Relaxed point defects in Lu2O3 (Ia-3)

Each is one defect in a periodic cell, named by the atoms that it adds and removes. Nearby atoms may have rearranged, and its site needn't be the most stable one. Unless it was free, the lattice is the bulk crystal's, which may come from another functional.

One interstitial He atom (HeLu32O48), relaxed in r2SCAN with the lattice free:
81
Lattice="-10.3655 0.0011 -0.0011 0.0011 -10.3655 -0.0011 0.0011 0.0011 10.3655" pbc="T T T"
O -6.649 -9.026 0.99
O -3.713 -6.538 0.989
O -8.896 -3.846 0.99
O -1.467 -1.356 0.991
O -1.008 -8.907 1.325
O -9.353 -6.661 1.324
O -4.17 -3.725 1.326
O -6.19 -1.478 1.327
O -6.528 -6.202 1.447
O -1.344 -4.182 1.449
O -9.019 -1.019 1.446
O -3.832 -9.361 1.451
Lu -5.179 -7.783 2.225
Lu 0.001 -2.601 2.227
Lu -8.118 -5.195 2.567
Lu -2.933 -5.192 2.572
Lu -7.432 -0.01 2.57
Lu -2.245 -0.008 2.571
Lu -10.363 -7.783 2.913
Lu -5.184 -2.6 2.915
O -9.017 -9.362 3.693
O -1.344 -6.202 3.694
O -6.531 -4.184 3.693
O -3.835 -1.017 3.694
O -6.188 -8.905 3.815
O -4.167 -6.664 3.813
O -9.355 -3.726 3.813
O -1.01 -1.477 3.814
O -1.47 -9.026 4.148
O -3.713 -3.846 4.15
O -6.652 -1.358 4.133
O -8.896 -6.537 4.15
Lu -5.164 -10.358 5.145
Lu -7.784 -2.958 5.148
Lu -7.771 -8.126 5.164
Lu -2.588 -7.438 5.16
Lu -5.181 -5.195 5.163
Lu 0 -5.196 5.163
Lu -2.588 -2.259 5.164
Lu -0.002 -0.011 5.163
O -3.711 -9.028 6.169
O -6.65 -6.539 6.17
O -1.465 -3.847 6.173
O -8.921 -1.358 6.163
O -9.355 -8.905 6.511
O -1.008 -6.66 6.509
O -6.182 -3.749 6.512
O -4.152 -1.479 6.512
He -6.561 -1.389 6.542
O -6.529 -9.345 6.632
O -3.832 -6.203 6.63
O -9.014 -4.181 6.625
O -1.346 -1.018 6.632
Lu -5.181 -7.781 7.412
Lu 0.001 -2.597 7.406
Lu -8.129 -10.36 7.764
Lu -7.424 -5.192 7.75
Lu -2.244 -5.192 7.753
Lu -2.933 -0.011 7.754
Lu -0.001 -7.78 8.099
Lu -5.167 -2.611 8.112
O -1.343 -9.363 8.877
O -9.017 -6.201 8.876
O -3.831 -4.183 8.88
O -6.531 -1.009 8.903
O -4.168 -8.906 8.998
O -6.191 -6.658 8.999
O -1.008 -3.723 8.999
O -9.354 -1.472 8.996
O -8.898 -9.024 9.336
O -1.467 -6.537 9.335
O -6.644 -3.842 9.335
O -3.712 -1.359 9.337
Lu -2.589 -8.126 10.344
Lu -7.771 -7.437 10.345
Lu -10.362 -5.189 10.343
Lu -5.18 -5.192 10.348
Lu -2.586 -2.945 10.348
Lu -7.769 -2.252 10.346
Lu -5.182 -0.008 10.348
Lu -0.001 -0.009 10.347

One interstitial H atom (HLu16O24, net moment 1 μB), relaxed in r2SCAN with the lattice free:
41
Lattice="5.1833 5.1833 -5.1888 5.1778 5.1778 5.1778 5.1888 -5.1833 -5.1833" pbc="T T T"
Lu 8.089 -0.021 -7.797
Lu 10.335 2.56 -7.466
O 8.881 1.32 -6.227
O 11.765 3.806 -6.202
Lu 7.75 -2.281 -5.218
Lu 7.756 2.899 -5.207
O 6.639 1.309 -4.189
O 14.047 3.798 -4.167
O 4.147 -3.753 -3.87
O 6.182 -1.507 -3.854
O 11.365 1.449 -3.877
O 9.327 3.691 -3.866
O 8.995 -1.016 -3.789
O 6.495 4.14 -3.755
O 3.819 0.987 -3.746
O 11.676 6.175 -3.737
Lu 5.166 2.559 -2.955
Lu 7.418 -0.047 -2.6
Lu 8.087 5.145 -2.626
Lu 10.346 2.566 -2.286
O 3.812 -1.035 -1.496
O 8.988 1.019 -1.507
O 11.688 4.137 -1.494
O 6.511 6.175 -1.509
O 6.171 1.434 -1.368
O 4.15 3.685 -1.374
O 9.352 6.575 -1.38
H 8.919 8.92 -1.45
O 11.386 8.857 -1.387
O 1.432 1.311 -1.04
O 8.869 3.806 -1.037
Lu 10.308 10.307 -0.062
Lu 5.144 -0.016 -0.018
Lu 7.743 2.225 -0.021
Lu 10.346 5.138 -0.019
Lu 5.168 5.162 -0.042
Lu 7.765 7.411 -0.05
O 3.678 1.327 0.995
O 6.618 3.812 0.984
Lu 5.137 2.581 2.231
Lu 7.409 5.159 2.556

One interstitial Mg atom (Lu32MgO48), relaxed in r2SCAN with the lattice free:
81
Lattice="-10.4217 0 0 0 -10.4012 -0.0203 0 0.0203 10.4031" pbc="T T T"
Lu -2.552 -8.089 0.034
Lu -7.803 -2.281 0.021
O -3.81 -6.552 0.918
O -6.633 -9.043 0.975
O -8.991 -3.85 1.02
O -1.464 -1.387 1.031
O -9.376 -6.66 1.321
O -4.224 -3.748 1.346
O -6.19 -1.465 1.349
O -3.842 -9.369 1.406
O -0.771 -9.174 1.423
O -1.403 -4.287 1.354
O -6.581 -6.218 1.453
O -9.03 -0.993 1.485
Lu -5.191 -7.755 2.214
Lu -0.135 -2.818 2.284
Lu -8.148 -5.197 2.586
Lu -2.936 -5.197 2.586
Mg -10.167 0.004 2.596
Lu -7.287 0.004 2.596
Lu -2.429 0.004 2.596
Lu -0.135 -7.575 2.887
Lu -5.191 -2.638 2.957
O -9.03 -9.401 3.687
O -6.581 -4.176 3.718
O -0.771 -1.219 3.748
O -6.19 -8.929 3.823
O -4.224 -6.646 3.826
O -1.403 -6.106 3.817
O -3.842 -1.025 3.765
O -9.376 -3.733 3.851
O -1.464 -9.006 4.141
O -8.991 -6.543 4.152
O -6.633 -1.351 4.197
O -3.81 -3.842 4.253
Lu -2.552 -2.305 5.137
Lu -7.803 -8.112 5.15
Lu -2.635 -7.429 5.183
Lu -5.239 -5.193 5.192
Lu -0.012 -5.153 5.215
Lu -7.823 -2.908 5.192
Lu -5.193 -0.005 5.244
Lu -0.049 -10.291 5.379
O -3.734 -9.041 6.202
O -6.711 -6.547 6.204
O -8.956 -1.3 6.226
O -1.473 -3.824 6.251
O -9.347 -8.861 6.544
O -1.036 -6.663 6.539
O -6.255 -3.714 6.546
O -4.163 -1.483 6.542
O -6.549 -9.368 6.645
O -3.877 -6.206 6.658
O -9.067 -4.146 6.674
O -1.361 -1.011 6.679
Lu -5.213 -7.777 7.456
Lu -10.415 -2.615 7.462
Lu -7.484 -5.187 7.787
Lu -2.289 -5.187 7.787
Lu -8.105 0.014 7.798
Lu -2.97 0.014 7.798
Lu -10.415 -7.758 8.113
Lu -5.213 -2.597 8.119
O -1.361 -9.362 8.896
O -9.067 -6.227 8.9
O -3.877 -4.167 8.917
O -6.549 -1.006 8.93
O -4.163 -8.891 9.033
O -6.255 -6.659 9.029
O -1.036 -3.71 9.036
O -9.347 -1.513 9.031
O -8.956 -9.074 9.349
O -1.473 -6.55 9.324
O -6.711 -3.827 9.371
O -3.734 -1.333 9.373
Lu -0.049 -0.082 10.196
Lu -5.193 -10.368 10.331
Lu -7.823 -7.466 10.383
Lu -5.239 -5.18 10.382
Lu -0.012 -5.22 10.36
Lu -2.635 -2.944 10.392

One interstitial Co atom (CoLu32O48, net moment 1 μB), relaxed in r2SCAN with the lattice free:
81
Lattice="-10.3971 0.0094 0 0.0094 -10.3919 0 0 0 10.3953" pbc="T T T"
Lu -2.593 -8.145 0.016
Lu -7.771 -7.432 0.016
Lu -10.388 -5.162 0.018
Lu -10.383 -0.014 0.018
O -6.648 -9.037 1.008
O -3.716 -6.54 1.008
O -8.92 -3.827 1.007
O -1.453 -1.358 1.007
O -0.99 -8.926 1.342
O -9.374 -6.651 1.342
O -4.175 -3.72 1.345
O -6.198 -1.465 1.345
O -3.833 -9.376 1.463
O -6.531 -6.2 1.463
O -1.346 -4.17 1.476
O -9.027 -1.015 1.476
Lu -5.182 -7.788 2.234
Lu -10.385 -2.588 2.247
Lu -8.113 -5.174 2.581
Lu -2.934 -5.189 2.595
Lu -7.44 0.004 2.595
Lu -2.261 -0.011 2.581
Lu -10.381 -7.784 2.935
Lu -5.187 -2.592 2.935
O -9.023 -9.37 3.713
O -1.341 -6.207 3.713
O -6.531 -4.167 3.719
O -3.842 -1.018 3.719
O -6.162 -8.93 3.828
O -4.202 -6.647 3.828
O -9.351 -3.69 3.832
O -1.023 -1.495 3.832
O -1.505 -9.059 4.124
O -8.86 -6.517 4.124
O -3.715 -3.842 4.178
O -6.659 -1.343 4.178
Lu -7.7 -8.108 5.162
Lu -2.664 -7.469 5.162
Lu -5.19 -5.176 5.198
Lu -10.364 -5.124 5.167
Lu -7.774 -2.929 5.196
Lu -2.599 -2.256 5.196
Lu -0.009 -0.061 5.167
Lu -5.183 -0.009 5.198
Co -10.381 -7.784 5.928
O -3.73 -9.042 6.21
O -6.635 -6.535 6.21
O -1.458 -3.82 6.212
O -8.915 -1.365 6.212
O -9.225 -9.03 6.519
O -1.139 -6.547 6.519
O -6.205 -3.715 6.548
O -4.169 -1.469 6.548
O -6.502 -9.381 6.665
O -3.862 -6.196 6.665
O -9.034 -4.161 6.663
O -1.339 -1.024 6.663
Lu -5.182 -7.788 7.46
Lu -10.385 -2.588 7.457
Lu -2.906 -10.375 7.786
Lu -7.459 -5.202 7.786
Lu -2.269 -5.163 7.794
Lu -8.104 -0.021 7.794
Lu -5.187 -2.592 8.137
Lu -10.381 -7.784 8.339
O -3.846 -4.167 8.925
O -6.527 -1.018 8.925
O -1.343 -9.408 8.983
O -4.161 -8.915 9.044
O -6.203 -6.662 9.044
O -9.021 -6.169 8.983
O -1.015 -3.718 9.048
O -9.358 -1.467 9.048
O -8.897 -9.041 9.391
O -1.467 -6.536 9.391
O -6.662 -3.845 9.373
O -3.711 -1.34 9.373
Lu -5.189 -5.187 10.386
Lu -2.594 -2.932 10.393
Lu -7.779 -2.253 10.393
Lu -5.185 0.002 10.386

One interstitial C atom (CLu32O48, net moment 2 μB), relaxed in r2SCAN with the lattice free:
81
Lattice="-10.3467 -0.0223 -0.0049 -0.0223 -10.4137 -0.0508 0.0049 0.0508 10.3972" pbc="T T T"
Lu -10.351 -5.24 -0.009
Lu -7.742 -2.256 -0.01
O -6.618 -9.071 0.938
O -3.661 -6.573 0.975
O -8.858 -3.877 0.985
O -1.431 -1.357 0.977
O -1.002 -8.952 1.262
O -9.325 -6.712 1.3
O -4.139 -3.744 1.312
O -6.147 -1.472 1.317
O -3.82 -9.404 1.391
O -6.486 -6.248 1.412
O -8.978 -1.044 1.436
O -1.33 -4.175 1.458
Lu -5.151 -7.822 2.208
Lu -10.318 -2.639 2.228
Lu -7.378 -0.034 2.541
Lu -8.064 -5.242 2.561
Lu -2.902 -5.21 2.563
Lu -2.22 -0.01 2.563
Lu -0.024 -7.806 2.86
Lu -5.141 -2.596 2.898
O -9.05 -9.482 3.6
O -6.184 -8.992 3.74
O -1.32 -6.213 3.7
O -6.473 -4.17 3.672
O -3.804 -1.014 3.7
O -4.151 -6.665 3.807
O -9.298 -3.781 3.82
O -1.003 -1.5 3.81
O -8.887 -6.648 4.044
O -1.496 -9.064 4.098
O -3.665 -3.836 4.132
O -6.609 -1.355 4.15
Lu -7.867 -8.346 5.023
Lu -2.566 -7.455 5.149
Lu -10.258 -5.266 5.189
Lu -5.097 -5.135 5.151
Lu -7.73 -2.95 5.164
Lu -2.56 -2.264 5.171
Lu -5.139 0.002 5.171
Lu -0.02 -0.036 5.166
C -6.781 -6.471 6.053
O -3.705 -9.047 6.154
O -1.426 -3.858 6.171
O -8.855 -1.361 6.165
O -9.433 -9.061 6.46
O -0.993 -6.665 6.504
O -6.145 -3.687 6.544
O -4.13 -1.451 6.525
O -6.527 -9.375 6.574
O -7.946 -6.755 6.568
O -3.82 -6.219 6.634
O -1.339 -1.022 6.638
O -8.983 -4.119 6.659
Lu -5.142 -7.816 7.411
Lu -10.334 -2.597 7.426
Lu -2.218 -5.183 7.757
Lu -8.09 0.002 7.755
Lu -2.876 0.03 7.773
Lu -7.451 -5.029 7.914
Lu -10.264 -7.771 8.059
Lu -5.128 -2.55 8.126
O -1.312 -9.341 8.832
O -3.792 -4.149 8.886
O -6.485 -0.974 8.903
O -4.144 -8.905 8.976
O -6.157 -6.606 8.969
O -8.996 -6.13 8.982
O -0.992 -3.701 9.018
O -9.313 -1.454 9.012
O -8.839 -9.025 9.295
O -1.432 -6.528 9.324
O -6.574 -3.769 9.431
O -3.665 -1.305 9.355
Lu -10.334 -10.384 10.308
Lu -5.161 -10.367 10.32
Lu -2.556 -8.113 10.319
Lu -7.738 -7.421 10.34
Lu -5.117 -5.175 10.362
Lu -2.551 -2.901 10.367

One interstitial N atom (Lu32NO48, net moment 1 μB), relaxed in r2SCAN with the lattice free:
81
Lattice="-10.3413 0.0117 0.0042 0.0115 -10.4068 -0.0401 -0.0042 0.0401 10.392" pbc="T T T"
Lu -0.009 -10.372 -0.011
Lu -2.559 -8.14 -0.019
Lu -7.734 -7.464 -0.009
Lu -5.106 -5.26 0
Lu -2.564 -2.945 0.002
Lu -5.15 0.006 0.025
Lu -7.82 -2.114 0.1
O -6.609 -9.047 1.007
O -3.679 -6.556 1.001
O -1.483 -1.342 1.043
O -8.864 -3.793 1.08
O -1.004 -8.905 1.344
O -9.302 -6.643 1.339
O -4.148 -3.741 1.342
O -6.153 -1.421 1.401
O -3.805 -9.378 1.457
O -6.482 -6.211 1.459
O -1.319 -4.187 1.456
O -9.021 -0.953 1.533
Lu -5.147 -7.803 2.248
Lu -0.007 -2.597 2.277
Lu -7.378 -10.381 2.606
Lu -2.221 -10.391 2.589
Lu -8.07 -5.176 2.597
Lu -2.902 -5.194 2.589
Lu -10.316 -7.78 2.928
Lu -5.145 -2.588 2.945
O -8.973 -9.37 3.717
O -1.331 -6.229 3.695
O -6.484 -4.169 3.731
O -6.146 -8.929 3.833
O -4.139 -6.663 3.832
O -9.319 -3.708 3.841
O -3.809 -1.005 3.753
O -0.991 -1.458 3.874
O -1.435 -9.048 4.176
O -8.856 -6.54 4.167
O -3.658 -3.837 4.174
O -6.61 -1.342 4.206
Lu -7.738 -8.145 5.171
Lu -2.557 -7.451 5.181
Lu -5.127 -5.186 5.185
Lu 0.004 -5.189 5.164
Lu -7.738 -2.946 5.204
Lu -2.552 -2.245 5.217
Lu -10.322 0.015 5.228
Lu -5.157 0.011 5.215
O -6.58 -6.578 6.134
O -3.671 -9.049 6.193
O -1.44 -3.831 6.221
O -8.837 -1.342 6.241
O -9.317 -8.908 6.537
O -0.999 -6.653 6.533
O -6.489 -9.384 6.646
O -8.99 -4.229 6.567
O -6.145 -3.736 6.564
O -4.14 -1.454 6.566
O -3.799 -6.208 6.661
O -1.311 -1.017 6.7
Lu -5.136 -7.808 7.424
Lu -10.269 -2.596 7.477
Lu -7.408 -5.289 7.696
Lu -2.226 -5.174 7.787
Lu -8.106 0.04 7.831
Lu -2.889 0.027 7.816
Lu -10.326 -7.762 8.123
Lu -5.138 -2.533 8.116
O -1.336 -9.333 8.907
O -8.977 -6.225 8.902
O -3.837 -4.137 8.911
O -7.895 -3.561 8.93
O -4.129 -8.909 9.022
O -6.147 -6.691 9.019
O -0.996 -3.697 9.041
O -6.511 -0.987 8.955
O -9.419 -1.318 9.07
O -8.857 -9.003 9.377
O -1.437 -6.503 9.374
O -3.696 -1.314 9.381
N -6.686 -3.859 9.458
Lu -10.278 -5.122 10.369
